Relaxed surfaces of NaNbTe2 (P21/m)

Miller indices refer to the conventional cell with roughly a = 6.7 Å, b = 3.8 Å, c = 8.3 Å, beta = 105.9°. A slab's termination, or an adsorbate's site, needn't be the most stable one. Unless it was free, the lattice is the bulk crystal's, which may come from another functional.

A (10-1) slab (6 Na, 6 Nb and 12 Te atoms), relaxed in r2SCAN+rVV10:
24
Lattice="3.7772 0 0 0 9.1079 0 0 0 29.9968" pbc="T T F"
Te 0.944 2.818 7.38
Te 0.944 8.032 7.489
Na 2.833 5.438 7.613
Nb 2.833 0.836 8.245
Na 0.944 4.009 10.304
Nb 0.944 8.67 10.27
Te 2.833 6.532 10.835
Te 2.833 1.544 10.863
Te 0.944 8.485 13.265
Te 0.944 4.38 13.447
Na 2.833 1.938 13.826
Nb 2.833 6.373 13.909
Nb 0.944 5.258 16.087
Na 0.944 0.584 16.171
Te 2.833 7.25 16.55
Te 2.833 3.145 16.731
Te 0.944 0.978 19.133
Te 0.944 5.098 19.162
Nb 2.833 2.96 19.726
Na 2.833 7.621 19.693
Nb 0.944 1.686 21.752
Na 0.944 6.192 22.383
Te 2.833 3.598 22.508
Te 2.833 8.812 22.617

A (001) slab (4 Na, 4 Nb and 8 Te atoms), relaxed in r2SCAN+rVV10:
16
Lattice="3.7772 0 0 0 6.7062 0 0 0 30.4733" pbc="T T F"
Na 2.833 3.369 7.735
Te 2.833 0.562 9.186
Te 0.944 3.869 9.9
Nb 0.944 1.211 11.168
Nb 2.833 5.5 11.333
Te 2.833 2.815 12.728
Te 0.944 6.135 13.288
Na 0.944 3.657 15.13
Na 2.833 0.815 15.344
Te 2.833 5.043 17.186
Te 0.944 1.657 17.745
Nb 0.944 5.678 19.14
Nb 2.833 3.261 19.306
Te 2.833 0.603 20.573
Te 0.944 3.91 21.287
Na 0.944 1.103 22.739

A (10-2) slab (6 Na, 6 Nb and 12 Te atoms), relaxed in r2SCAN+rVV10 with the first 10 atoms held:
24
Lattice="3.7772 0 0 0 13.7079 0 0 0 26.5432" pbc="T T F"
Te 0.944 10.303 11.292
Te 2.833 3.478 11.37
Na 0.944 5.798 12.238
Nb 2.833 11.965 12.502
Te 0.944 0.453 12.826
Te 2.833 7.859 13.718
Nb 0.944 10.055 14.042
Na 2.833 2.514 14.305
Te 0.944 4.834 15.173
Te 2.833 11.717 15.252
Te 0.944 2.331 7.282
Na 0.944 13.038 7.579
Nb 2.833 3.799 8.705
Te 0.944 5.955 8.758
Te 2.833 13.359 9.869
Nb 0.944 1.849 10.112
Na 2.833 8.023 10.191
Na 0.944 0.289 16.353
Nb 2.833 6.463 16.431
Te 0.944 8.661 16.674
Te 2.833 2.357 17.785
Nb 0.944 4.513 17.838
Na 2.833 8.982 18.964
Te 2.833 5.981 19.261

A (111) slab (8 Na, 8 Nb and 16 Te atoms), relaxed in r2SCAN+rVV10 with the first 16 atoms held:
32
Lattice="7.6968 0 0 -0.093 9.0667 0 0 0 23.9387" pbc="T T F"
Nb 2.457 0.838 10.299
Te 4.781 2.597 10.29
Na 6.426 5.297 10.365
Te 0.894 3.101 10.544
Te 0.866 7.559 10.514
Na 3.031 5.362 10.693
Nb 7.093 0.755 10.76
Te 4.677 8.062 10.769
Te 2.927 1.004 13.17
Na 4.573 3.705 13.246
Nb 0.51 8.312 13.179
Te 6.737 1.508 13.424
Te 6.71 5.966 13.395
Na 1.178 3.77 13.573
Te 2.823 6.47 13.649
Nb 5.147 8.229 13.64
Te 6.649 4.131 7.208
Te 2.785 4.499 7.169
Na 0.656 6.83 7.294
Te 2.875 0.133 7.544
Na 4.907 6.862 7.555
Te 6.739 0.573 7.706
Nb 4.398 2.395 7.727
Nb 1.292 2.347 8.008
Nb 6.312 6.72 15.931
Nb 3.206 6.672 16.212
Te 0.864 8.494 16.233
Na 2.697 2.204 16.384
Te 4.729 8.934 16.395
Na 6.947 2.236 16.644
Te 0.955 4.936 16.73
Te 4.819 4.568 16.77
